Relaxed structures from a DFT study of the reaction Si-CH3 + H2O → Si-OH + CH4 of one molecule with one Si-CH3 bond in hydrogenated amorphous silicon carbonitride (SiCN:H) with 39% H (modelled as Si36N22C28H54)

They can include metastable forms, forms that only their symmetry keeps from distorting, and reference structures, such as a clean host or a free molecule. Many lattices were held, and may come from another functional. Learned potentials proposed many of the starting structures, and made any amorphous part.

A cell of the film with the gas or its products, at a minimum along the reaction's path (28 C, 56 H, 22 N, 1 O and 36 Si atoms), relaxed in r2SCAN+rVV10:
143
Lattice="11.5256 -0.1591 -0.205 -0.1579 11.5632 0.3042 -0.2046 0.3051 11.4798" pbc="T T T"
C 5.938 3.741 0.223
C 0.628 6.819 0.184
H 10.543 8.892 0.187
Si 5.984 1.89 0.331
H -0.013 3.442 0.262
C 5.559 7.505 0.314
Si 0.462 8.697 0.267
H 8.184 1.043 0.477
H 4.948 4.106 0.53
H 1.61 6.556 0.592
Si 10.841 5.528 0.705
H 5.35 6.483 0.666
H 6.678 4.212 0.881
C -0.051 3.938 1.241
N 2.257 2.009 1.496
N 5.73 10.283 1.536
H 10.661 3.278 1.586
H 2.588 4.541 1.737
N 1.278 9.361 1.674
Si 2.978 9.61 1.661
N 5.66 1.4 1.937
H 9.034 6.095 1.932
Si 5.645 8.56 1.9
H 7.895 8.328 2.025
Si 1.551 3.538 2.121
N 10.039 6.154 2.11
H 10.024 9.002 2.128
H 5.016 2.102 2.307
H 3.631 7.294 2.255
N 3.381 11.093 2.534
H 1.52 6.256 2.609
C 3.917 8.28 2.668
N 7.14 8.284 2.713
Si 5.113 11.345 2.706
H 0.063 0.429 2.774
Si 2.509 0.809 2.773
H 7.608 5.295 2.756
H 4.683 4.742 3.021
C 10.5 8.855 3.103
H 6.734 2.691 3.232
Si 0.663 9.674 3.285
H 8.317 0.907 3.365
H 9.083 3.437 3.601
Si 10.311 7.051 3.568
C 0.754 11.541 3.618
H 9.94 9.476 3.796
Si 1.526 5.756 4.004
N 3.365 1.686 4.053
C 1.25 3.866 4.062
C 6.285 2.815 4.217
Si 7.935 5.461 4.199
Si 5.288 4.373 4.332
Si 7.654 8.495 4.344
H 0.706 0.147 4.382
Si 7.661 0.078 4.412
Si 3.155 8.15 4.408
C 5.686 11.261 4.432
N 1.495 8.707 4.473
Si 5.045 1.389 4.589
C 9.075 3.909 4.601
C 8.774 7.048 4.608
N 2.903 6.429 4.816
N 8.253 10.092 4.823
Si 11.021 4.332 4.939
N 6.362 5.589 4.935
C 0.013 6.345 4.904
Si 2.586 2.929 5.117
N 6.254 8.34 5.296
H 9.143 10.153 5.317
Si 7.692 2.844 5.488
C 4.059 4.015 5.647
H 9.118 6.946 5.645
Si 5.45 9.825 5.673
Si 0.748 7.861 5.846
N 7.806 1.09 5.905
C 3.785 9.156 5.862
H 3.021 9.927 5.94
H 10.021 8.795 6.009
Si 6.081 6.833 6.11
O 10.533 0.436 6.212
H 9.591 0.722 6.283
H 11.32 3.855 6.31
Si 3.398 5.577 6.281
H 2.376 11.354 6.258
C 4.912 1.343 6.372
C 10.963 8.683 6.533
H 1.024 1.898 6.832
Si 3.207 0.702 6.904
C 2.076 2.209 6.85
Si 5.083 3.117 6.932
N 4.569 6.664 6.925
Si 6.476 0.647 7.012
C 6.922 3.601 7.026
H -0.17 9.835 6.978
H 10.822 0.284 7.122
H 7.058 4.68 7.064
H 7.157 6.752 7.135
N 1.908 7.719 7.201
C 6.102 10.396 7.317
Si 3.622 8.07 7.353
H 10.728 8.176 7.478
N 2.363 4.988 7.558
H 6.996 9.816 7.581
H 7.323 3.194 7.955
H 1.394 7.599 8.071
H 1.919 5.675 8.152
Si 2.583 3.404 8.252
N 4.278 3.047 8.47
N 6.378 1.257 8.649
Si 4.944 10.24 8.757
H 8.982 10.984 8.845
C 3.488 11.503 8.84
N 4.182 8.666 8.896
Si 4.672 1.486 9.126
H 9.6 1.027 9.171
H 1.005 8.859 9.4
H -0.12 10.193 9.581
C 8.911 11.658 9.707
Si 7.298 0.439 9.858
H 9.683 5.243 9.962
C 0.764 9.719 10.029
C 2.036 3.39 10.086
H 0.94 3.403 10.177
Si 2.232 10.87 10.186
C 6.035 10.515 10.261
H 2.382 4.384 10.425
H 9.421 11.169 10.547
H 8.857 6.651 10.643
H 0.47 6.844 10.598
H 2.942 7.21 10.627
Si 3.933 8.316 10.617
N 1.675 0.647 10.694
H 5.908 4.383 10.675
H 6.493 9.605 10.65
H 0.686 0.587 10.915
C 4.404 1.341 10.932
C 9.29 5.674 10.891
H 8.475 5.022 11.227
N 7.252 1.462 11.255
Si 2.573 1.98 11.289
H 6.326 7.737 11.289
C 3.314 9.919 11.362
Si 4.782 11.031 11.51

A cell of the film with the gas or its products, at a minimum along the reaction's path (28 C, 56 H, 22 N, 1 O and 36 Si atoms), relaxed in r2SCAN+rVV10:
143
Lattice="11.5256 -0.1591 -0.205 -0.1579 11.5632 0.3042 -0.2046 0.3051 11.4798" pbc="T T T"
C 5.943 3.742 0.24
C 0.628 6.826 0.2
H 10.542 8.899 0.2
Si 5.988 1.89 0.346
H -0.011 3.449 0.276
C 5.555 7.506 0.328
Si 0.461 8.705 0.274
H 8.19 1.047 0.487
H 4.954 4.107 0.548
H 1.61 6.568 0.613
Si 10.842 5.536 0.719
H 5.345 6.483 0.678
H 6.684 4.212 0.898
C -0.052 3.944 1.255
N 2.253 2.013 1.516
H 10.656 3.286 1.596
N 5.732 10.282 1.554
N 1.28 9.362 1.686
Si 2.978 9.615 1.674
H 2.586 4.546 1.763
H 9.032 6.096 1.946
Si 5.641 8.559 1.914
N 5.668 1.401 1.953
H 7.889 8.322 2.039
Si 1.548 3.541 2.139
N 10.036 6.155 2.126
H 10.022 9.002 2.136
H 5.031 2.105 2.327
H 3.623 7.297 2.268
N 3.384 11.098 2.548
H 1.509 6.255 2.629
C 3.913 8.281 2.683
N 7.135 8.274 2.727
Si 5.116 11.347 2.722
Si 2.514 0.814 2.786
H 7.604 5.29 2.776
H 0.046 0.448 2.919
H 4.675 4.746 3.042
C 10.498 8.858 3.112
H 6.731 2.697 3.252
Si 0.664 9.669 3.292
H 8.322 0.91 3.391
H 9.077 3.446 3.617
Si 10.304 7.056 3.583
C 0.777 11.531 3.662
H 9.94 9.482 3.803
Si 1.519 5.76 4.025
N 3.362 1.691 4.071
C 1.241 3.866 4.083
C 6.279 2.82 4.235
Si 7.927 5.465 4.218
Si 7.657 0.08 4.433
Si 5.28 4.376 4.352
Si 3.151 8.149 4.423
Si 7.647 8.496 4.357
C 5.682 11.266 4.449
N 1.491 8.706 4.485
Si 5.042 1.393 4.609
C 9.071 3.91 4.621
C 8.769 7.051 4.624
N 2.899 6.429 4.832
N 8.245 10.091 4.831
H 0.683 11.617 4.754
C 0.007 6.355 4.925
Si 11.011 4.35 4.961
N 6.355 5.593 4.954
Si 2.581 2.93 5.14
H 10.837 1.054 5.178
N 6.246 8.344 5.309
H 9.159 10.17 5.273
Si 7.681 2.847 5.509
C 4.052 4.017 5.669
H 9.114 6.952 5.66
Si 5.444 9.829 5.689
O 10.55 0.441 5.87
N 7.799 1.095 5.925
Si 0.739 7.878 5.866
C 3.779 9.159 5.876
H 10.004 8.795 6.033
H 3.015 9.929 5.953
H 9.646 0.747 6.116
Si 6.074 6.839 6.127
H 11.312 3.858 6.328
Si 3.392 5.58 6.301
H 2.383 11.358 6.276
C 4.91 1.348 6.391
C 10.953 8.704 6.549
Si 3.208 0.704 6.926
H 1.028 1.869 6.903
C 2.072 2.208 6.873
N 4.562 6.669 6.942
Si 6.473 0.65 7.032
Si 5.079 3.12 6.954
C 6.916 3.607 7.046
H -0.202 9.868 6.986
H 7.052 4.686 7.084
H 7.151 6.759 7.152
N 1.901 7.726 7.217
C 6.099 10.399 7.332
Si 3.617 8.076 7.369
H 10.731 8.201 7.501
N 2.358 4.991 7.578
H 6.996 9.821 7.593
H 7.319 3.198 7.974
H 1.387 7.61 8.088
H 1.912 5.677 8.172
Si 2.581 3.406 8.273
N 4.276 3.05 8.492
N 6.376 1.261 8.667
Si 4.945 10.242 8.775
H 9.004 11.019 8.833
N 4.18 8.669 8.911
C 3.492 11.505 8.858
Si 4.672 1.488 9.146
H 9.607 1.043 9.184
H 1.007 8.865 9.411
H -0.109 10.209 9.584
C 8.917 11.673 9.708
Si 7.307 0.441 9.868
H 9.69 5.256 9.973
C 0.765 9.725 10.04
C 2.029 3.389 10.106
H 0.932 3.391 10.191
Si 2.233 10.872 10.201
C 6.039 10.517 10.276
H 2.364 4.385 10.447
H 9.429 11.172 10.54
H 0.475 6.846 10.616
H 2.937 7.216 10.641
Si 3.93 8.32 10.632
N 1.68 0.644 10.72
H 5.913 4.384 10.692
H 8.864 6.664 10.654
H 6.498 9.607 10.665
H 0.672 0.635 10.84
C 9.294 5.685 10.902
C 4.404 1.343 10.953
H 8.476 5.034 11.232
N 7.255 1.461 11.268
Si 2.572 1.98 11.307
H 6.323 7.738 11.303
C 3.316 9.924 11.378
Si 4.786 11.033 11.526

A cell of the film with the gas or its products, at a minimum along the reaction's path (28 C, 56 H, 22 N, 1 O and 36 Si atoms), relaxed in r2SCAN+rVV10:
143
Lattice="11.5256 -0.1591 -0.205 -0.1579 11.5632 0.3042 -0.2046 0.3051 11.4798" pbc="T T T"
H 8.532 4.922 0.15
H 10.543 9.123 0.119
H 0.011 3.645 0.2
C 5.891 3.917 0.192
Si 5.979 2.066 0.285
C 5.573 7.68 0.253
H 8.188 1.243 0.419
H 4.871 4.244 0.437
H 1.533 6.696 0.471
H 5.368 6.656 0.604
Si 10.791 5.684 0.688
H 6.565 4.401 0.909
C -0.037 4.111 1.193
N 2.273 2.185 1.442
H 10.688 3.413 1.523
N 5.747 10.455 1.481
N 1.288 9.526 1.604
Si 2.99 9.779 1.603
H 2.605 4.72 1.669
Si 5.665 8.733 1.841
N 5.672 1.569 1.892
H 9.026 6.229 1.958
H 7.914 8.487 1.994
Si 1.57 3.717 2.061
N 10.033 6.317 2.109
H 10.039 9.164 2.054
H 3.652 7.461 2.193
H 5.037 2.271 2.273
H 1.531 6.442 2.543
N 3.4 11.258 2.487
C 3.938 8.449 2.603
Si 2.534 0.983 2.715
N 7.151 8.456 2.672
Si 5.138 11.51 2.662
H 0.074 0.62 2.759
H 7.622 5.472 2.763
H 4.725 4.929 2.983
C 10.504 9.039 3.037
H 6.767 2.862 3.194
Si 0.671 9.846 3.21
C 0.935 0.149 3.259
H 8.377 1.034 3.349
Si 10.308 7.247 3.536
H 9.096 3.625 3.569
H 9.938 9.667 3.722
Si 1.54 5.94 3.937
N 3.389 1.859 3.997
C 1.27 4.05 3.999
C 6.316 2.986 4.178
Si 7.96 5.636 4.206
H 0.774 0.287 4.34
Si 5.32 4.545 4.295
Si 3.185 8.324 4.34
Si 7.655 8.653 4.309
Si 7.716 0.225 4.411
N 1.527 8.881 4.383
C 5.725 11.424 4.384
Si 5.078 1.556 4.54
C 9.101 4.079 4.577
C 8.789 7.231 4.593
C 0.032 6.54 4.849
N 2.915 6.607 4.758
N 8.283 10.222 4.826
Si 11.047 4.513 4.88
N 6.379 5.758 4.929
Si 2.607 3.104 5.055
N 6.243 8.502 5.248
H 9.139 10.147 5.375
Si 7.722 2.991 5.46
C 4.074 4.187 5.598
H 9.154 7.207 5.627
Si 5.459 9.996 5.625
Si 0.776 8.053 5.738
C 3.785 9.338 5.803
N 7.822 1.248 5.875
H 3.027 10.115 5.858
Si 6.075 7.012 6.087
O 11.033 8.806 6.119
Si 3.408 5.748 6.221
H 2.377 11.529 6.212
C 4.923 1.512 6.321
H -0.146 4.18 6.44
H 1.034 2.062 6.798
C 2.085 2.382 6.789
Si 3.221 0.876 6.851
Si 5.097 3.284 6.885
N 4.548 6.85 6.883
Si 6.491 0.815 6.966
C 6.937 3.762 6.989
H 7.071 4.842 7.017
H 10.665 6.272 7.03
H -0.205 9.604 6.99
H 7.134 6.944 7.131
N 1.865 7.959 7.139
Si 3.601 8.262 7.3
C 6.105 10.564 7.271
N 2.362 5.169 7.496
H 6.997 9.982 7.539
H 7.329 3.361 7.924
H 9.336 5.48 7.908
C 10.247 6.073 8.014
H 1.338 7.706 7.973
H 1.929 5.851 8.104
Si 2.587 3.582 8.193
N 4.28 3.221 8.417
H 10.007 7.015 8.511
N 6.377 1.431 8.6
H 10.972 5.507 8.605
Si 4.948 10.415 8.709
H 8.994 11.244 8.746
N 4.172 8.845 8.844
C 3.493 11.678 8.787
Si 4.676 1.66 9.077
H 9.613 1.234 9.166
C 9.076 0.295 9.347
H 1.024 9.018 9.34
H -0.109 10.359 9.51
Si 7.306 0.622 9.807
C 2.026 3.555 10.024
C 0.774 9.882 9.961
H 0.929 3.541 10.104
Si 2.238 11.04 10.132
H 9.327 5.061 10.199
C 6.044 10.692 10.209
H 2.346 4.555 10.371
H 0.332 7.031 10.52
H 9.422 11.318 10.462
N 1.679 0.812 10.646
H 8.698 6.652 10.65
H 2.938 7.39 10.591
Si 3.936 8.492 10.567
H 6.503 9.784 10.6
H 5.92 4.583 10.665
H 0.678 0.782 10.812
C 4.405 1.513 10.883
C 9.114 5.717 11.044
N 7.25 1.649 11.202
Si 2.577 2.149 11.232
H 6.336 7.913 11.218
C 3.324 10.096 11.308
Si 4.792 11.206 11.459
C 0.334 7.294 11.59
Si 0.242 9.181 11.681

A cell of the film after the reaction, with the volatile product taken out (27 C, 52 H, 22 N, 1 O and 36 Si atoms), relaxed in r2SCAN+rVV10:
138
Lattice="11.5256 -0.1591 -0.205 -0.1579 11.5632 0.3042 -0.2046 0.3051 11.4798" pbc="T T T"
H 10.532 9.074 0.124
H -0.023 3.613 0.211
C 5.938 3.905 0.184
Si 5.982 2.054 0.287
C 5.549 7.673 0.257
H 8.177 1.199 0.429
H 4.949 4.27 0.493
H 1.597 6.739 0.548
Si 10.828 5.704 0.649
H 5.339 6.65 0.607
H 6.679 4.375 0.842
C -0.059 4.112 1.188
N 2.252 2.18 1.451
H 10.652 3.456 1.535
N 5.725 10.447 1.485
N 1.269 9.542 1.611
Si 2.97 9.782 1.61
H 2.581 4.713 1.692
Si 5.638 8.725 1.846
N 5.665 1.562 1.894
H 9.016 6.187 1.91
H 7.886 8.457 1.992
Si 1.542 3.709 2.071
N 10.018 6.321 2.054
H 10.007 9.18 2.057
H 3.62 7.46 2.196
H 5.031 2.267 2.272
N 3.383 11.259 2.492
H 1.504 6.429 2.556
C 3.91 8.445 2.609
Si 2.514 0.979 2.724
N 7.124 8.446 2.673
Si 5.121 11.506 2.665
H 0.054 0.619 2.774
H 7.603 5.458 2.752
H 4.695 4.914 2.984
C 10.481 9.032 3.033
H 6.744 2.854 3.197
Si 0.647 9.844 3.218
C 0.914 0.146 3.272
H 8.355 1.026 3.349
Si 10.282 7.232 3.505
H 9.077 3.611 3.569
H 9.92 9.643 3.737
Si 1.512 5.928 3.949
N 3.367 1.852 4.007
C 1.241 4.039 4.016
C 6.293 2.978 4.18
Si 7.933 5.625 4.196
Si 5.293 4.536 4.295
Si 3.152 8.318 4.346
Si 7.634 8.644 4.307
Si 7.696 0.217 4.412
H 0.757 0.286 4.353
N 1.492 8.874 4.395
C 5.704 11.418 4.388
Si 5.056 1.549 4.546
C 9.075 4.07 4.575
C 8.767 7.217 4.573
C -0.005 6.53 4.845
N 2.884 6.6 4.767
N 8.262 10.213 4.826
Si 11.01 4.514 4.898
N 6.354 5.752 4.921
Si 2.584 3.097 5.066
N 6.224 8.495 5.25
H 9.11 10.136 5.387
Si 7.699 2.984 5.46
C 4.052 4.182 5.603
H 9.153 7.186 5.6
Si 5.438 9.988 5.627
Si 0.737 8.034 5.745
C 3.762 9.333 5.804
N 7.803 1.241 5.876
H 3.005 10.112 5.861
Si 6.054 7.003 6.084
O 10.986 8.758 6.15
Si 3.386 5.742 6.227
H 2.358 11.525 6.224
C 4.906 1.507 6.328
H 11.328 4.049 6.269
H 1.017 2.059 6.815
C 2.067 2.379 6.802
Si 3.204 0.873 6.86
Si 5.08 3.281 6.888
N 4.527 6.846 6.883
Si 6.474 0.808 6.969
C 6.92 3.757 6.989
H 7.062 4.835 7.019
H -0.249 9.579 6.998
H 7.116 6.93 7.124
N 1.84 7.949 7.14
Si 3.577 8.257 7.3
C 6.085 10.557 7.272
N 2.346 5.165 7.507
H 6.975 9.973 7.541
H 7.314 3.354 7.923
H 1.319 7.712 7.982
H 1.928 5.85 8.122
Si 2.576 3.579 8.206
N 4.269 3.217 8.422
N 6.366 1.422 8.605
Si 4.929 10.409 8.71
N 4.148 8.841 8.843
H 8.976 11.204 8.752
C 3.479 11.677 8.794
Si 4.665 1.656 9.083
H 9.6 1.201 9.153
C 9.06 0.266 9.344
H 0.981 9.039 9.33
H -0.132 10.393 9.531
Si 7.293 0.602 9.807
H 9.681 5.398 9.906
C 2.027 3.562 10.039
C 0.75 9.899 9.964
H 0.931 3.572 10.129
Si 2.223 11.043 10.136
C 6.024 10.68 10.211
H 2.371 4.556 10.38
H 9.405 11.297 10.466
H 5.907 4.55 10.636
H 8.868 6.824 10.564
H 0.462 7.016 10.551
H 2.926 7.381 10.582
Si 3.917 8.488 10.567
H 6.48 9.769 10.601
N 1.669 0.817 10.65
H 0.67 0.785 10.824
C 9.287 5.845 10.827
C 4.396 1.511 10.889
N 7.246 1.621 11.207
Si 2.567 2.15 11.242
H 8.462 5.207 11.165
H 6.314 7.904 11.228
C 3.303 10.091 11.312
Si 4.775 11.2 11.462
C 0.411 7.303 11.614
Si 0.245 9.182 11.685

A cell of the film with the gas or its products, at a minimum along the reaction's path (28 C, 56 H, 22 N, 1 O and 36 Si atoms), relaxed in r2SCAN+rVV10:
143
Lattice="11.5693 0.2679 -0.4327 0.2692 11.4984 0.0281 -0.4302 0.0328 11.6362" pbc="T T T"
C 7.873 11.081 0.101
Si 8.814 0.999 0.303
H 8.293 3.418 0.285
C 5.409 6.946 0.318
N 4.978 3.006 0.383
H 0.388 3.477 0.547
H 11.44 8.475 0.711
H 3.576 9.765 0.678
C 0.186 2.433 0.771
H 0.616 5.38 0.782
Si 3.439 3.701 0.939
C 8.028 2.61 0.985
Si 3.709 6.828 1.063
H 6.177 6.859 1.094
C 0.751 8.86 1.11
H 4.782 10.842 1.065
C 5.055 0.274 1.22
Si 1.777 1.534 1.176
H 11.034 2.727 1.153
Si 0.36 10.688 1.185
C 10.174 0.306 1.535
Si 6.292 3.094 1.555
Si 6.979 11.036 1.804
N 1.792 11.447 1.83
H 10.71 1.203 1.874
H 8.595 2.846 1.905
H 6.445 4.528 1.929
C 3.399 5.228 1.942
C 2.921 2.427 2.255
H 4.087 8.945 2.299
H 11.575 6.899 2.436
H 4.315 5.081 2.541
C 3.488 8.045 2.481
Si 4.329 1.265 2.594
Si 1.675 8.459 2.696
N 6.265 9.79 2.838
N 7.789 0.356 2.948
N 5.742 2.218 2.973
H 6.862 9.008 3.113
Si 9.689 11.271 3.213
H 9.658 9.782 3.284
Si 2.145 5.494 3.397
C 0.937 6.907 3.372
Si 2.113 11.345 3.513
H 5.648 6.767 3.659
N 1.468 9.784 3.806
Si 2.094 2.659 3.885
N 1.163 4.119 3.853
C 3.919 11.593 3.924
Si 6.906 1.433 4.004
Si 4.313 7.326 4.032
N 1.036 1.274 4.13
H 7.483 3.548 4.18
Si 5.335 10.381 4.236
H 0.696 7.035 4.437
H 10.768 5.742 4.603
N 3.352 5.917 4.631
N 7.787 2.711 4.677
H 1.115 9.512 4.71
N 10.48 3.124 4.841
N 10.545 11.73 4.768
Si 11.339 1.62 4.87
H 5.455 4.388 4.964
Si -0.033 4.223 5.135
H 7.995 5.389 5.06
C 5.909 0.371 5.16
C 4.742 8.804 5.168
H 9.532 8.642 5.263
C 3.22 2.782 5.427
Si 4.162 1.068 5.45
Si 4.075 4.535 5.485
H 3.854 9.093 5.75
Si 8.962 3.223 5.908
H 5.504 8.472 5.892
H 8.335 9.788 5.886
C 8.346 5.005 6.025
C 9.319 9.343 6.076
H 6.761 11.667 6.093
H 1.521 10.138 6.208
Si 10.648 10.647 6.214
H 0.777 8.523 6.306
H 9.061 5.718 6.442
N 0.92 4.241 6.628
H 7.476 4.993 6.697
H 1.496 5.082 6.73
N 0.697 1.479 6.794
Si 1.894 2.784 6.844
C 0.784 9.529 6.752
N 3.784 0.297 6.935
H 7.397 1.926 6.893
H 9.255 8.766 7.005
H 4.423 10.845 6.985
N 8.39 2.017 7.117
H 10.989 4.297 7.114
N 4.051 4.948 7.162
H 4.178 5.921 7.422
O 10.173 3.847 7.47
C 10.62 11.508 7.914
H 5.475 2.904 7.958
H 7.153 10.973 7.974
H 10.601 3.261 8.155
Si 0.334 0.814 8.335
H 2.894 8.652 8.284
Si 8.762 0.921 8.407
Si 4.308 3.738 8.371
Si 1.67 9.503 8.393
Si 3.29 0.796 8.488
C 2.792 2.632 8.47
N 7.745 11.291 8.736
H 0.478 5.662 8.805
C 2.056 11.264 8.883
H 9.287 8.597 9.189
H 5.577 1.136 9.31
H 10.752 5.183 9.325
H 10.997 6.936 9.364
Si 10.909 10.35 9.43
N 0.18 2.152 9.539
H 4.628 4.407 9.647
N 0.631 8.886 9.667
C 4.671 0.718 9.757
C -0.06 5.703 9.758
H 6.669 9.239 9.876
C 9.418 9.353 9.98
H 5.171 11.155 9.968
Si 1.79 2.7 10.057
H 8.511 2.655 10.089
Si 7.78 10.204 10.121
C 8.99 1.667 10.166
Si 10.788 1.804 10.461
H 3.592 9.465 10.623
Si 1.916 11.262 10.715
H 9.689 8.796 10.882
N 2.008 4.069 11.128
C 0.055 11.276 11.086
C 2.317 1.376 11.246
Si 1.064 5.53 11.21
H 5.138 6.177 11.223
Si 1.388 8.517 11.227
C 2.773 9.728 11.301
H 6.617 11.66 11.256
Si 4.159 1.394 11.43
N 2.04 6.934 11.438
H 5.123 7.937 11.445

A cell of the film with the gas or its products, at a minimum along the reaction's path (28 C, 56 H, 22 N, 1 O and 36 Si atoms), relaxed in r2SCAN+rVV10:
143
Lattice="11.5693 0.2679 -0.4327 0.2692 11.4984 0.0281 -0.4302 0.0328 11.6362" pbc="T T T"
C 7.869 11.071 0.051
H 8.259 3.4 0.199
Si 8.81 0.99 0.25
N 4.955 2.989 0.33
H 0.373 5.387 0.295
C 5.373 6.899 0.271
H 0.413 3.463 0.496
H 3.562 9.748 0.646
C 0.184 2.423 0.715
H 11.414 8.463 0.66
C 8.01 2.601 0.917
Si 3.411 3.679 0.884
Si 3.676 6.788 1.025
H 6.147 6.829 1.043
H 4.781 10.822 1.014
Si 1.762 1.508 1.128
H 11.018 2.724 1.085
C 0.728 8.846 1.07
Si 0.345 10.676 1.135
C 5.048 0.258 1.174
C 10.164 0.297 1.493
Si 6.276 3.084 1.491
H 10.703 1.194 1.83
H 8.581 2.86 1.828
Si 6.974 11.026 1.751
N 1.782 11.42 1.783
H 6.424 4.514 1.875
C 3.358 5.194 1.904
C 2.901 2.404 2.208
H 11.562 6.854 2.338
H 4.059 8.912 2.252
C 3.462 8.011 2.437
Si 4.31 1.245 2.542
H 4.272 5.037 2.504
Si 1.649 8.429 2.651
N 6.271 9.776 2.788
N 7.784 0.36 2.904
N 5.716 2.211 2.914
H 6.858 8.981 3.046
H 9.626 9.765 3.23
Si 9.678 11.254 3.164
C 0.902 6.869 3.31
Si 2.111 5.458 3.368
Si 2.114 11.309 3.462
H 5.622 6.729 3.613
Si 2.081 2.632 3.845
N 1.131 4.082 3.835
N 1.457 9.754 3.764
Si 6.867 1.422 3.936
C 3.916 11.565 3.876
Si 4.289 7.297 3.987
N 1.034 1.237 4.079
H 7.322 3.597 4.205
Si 5.337 10.358 4.186
H 0.614 6.994 4.364
N 7.712 2.745 4.608
H 10.749 5.681 4.606
N 3.326 5.889 4.593
H 1.167 9.473 4.688
N 10.533 11.695 4.734
Si 11.368 1.549 4.84
N 10.489 3.05 4.847
H 5.439 4.389 4.92
C 5.905 0.357 5.107
C 4.739 8.779 5.115
Si -0.03 4.179 5.168
H 9.54 8.607 5.209
Si 4.158 1.039 5.407
C 3.221 2.747 5.381
Si 4.055 4.508 5.445
H 8.529 5.561 5.493
Si 8.953 3.1 5.733
H 3.86 9.078 5.706
H 5.502 8.441 5.835
H 8.34 9.74 5.853
H 6.507 0.2 6.01
C 9.326 9.295 6.034
H 1.527 10.106 6.178
Si 10.653 10.601 6.176
C 8.676 4.854 6.317
H 0.792 8.485 6.267
N 0.93 4.17 6.61
N 0.728 1.413 6.741
H 1.484 5.019 6.737
C 0.789 9.49 6.713
Si 1.899 2.742 6.81
N 3.807 0.26 6.896
H 7.774 4.884 6.942
H 9.519 5.226 6.914
H 9.27 8.707 6.956
H 4.509 10.835 6.957
N 8.535 2.086 7.134
N 4.058 4.913 7.125
H 7.581 2.444 7.292
H 4.193 5.884 7.388
H 5.491 2.869 7.907
H 7.193 10.964 7.902
C 10.628 11.473 7.863
Si 0.326 0.812 8.298
Si 4.315 3.698 8.328
H 2.885 8.619 8.261
Si 3.292 0.752 8.445
Si 8.807 0.897 8.371
C 2.808 2.588 8.425
Si 1.665 9.478 8.361
H 1.087 6.119 8.58
N 7.752 11.304 8.68
C 2.048 11.239 8.842
H -0.03 4.776 8.874
H 11.095 6.722 8.882
H 9.276 8.576 9.147
H 9.151 4.9 9.214
H 5.574 1.089 9.269
C 0.34 5.724 9.278
Si 10.904 10.328 9.392
N 0.18 2.146 9.474
H 4.649 4.364 9.602
N 0.621 8.863 9.633
C 4.667 0.678 9.72
H 6.656 9.251 9.804
C 9.405 9.338 9.932
H 5.165 11.118 9.947
H 8.522 2.631 10.046
Si 1.782 2.664 9.997
C 8.991 1.639 10.124
O 8.868 5.11 10.115
Si 7.774 10.204 10.064
Si 10.79 1.809 10.389
H 9.695 5.264 10.597
H 3.579 9.435 10.593
Si 1.907 11.241 10.673
H 9.662 8.782 10.839
Si 1.092 5.521 10.956
C 0.046 11.266 11.038
N 2.004 4.048 11.057
C 2.309 1.354 11.204
H 5.111 6.121 11.188
Si 1.369 8.5 11.195
H 6.613 11.654 11.212
C 2.759 9.705 11.269
Si 4.148 1.374 11.382
N 2.005 6.908 11.405
H 5.079 7.883 11.383
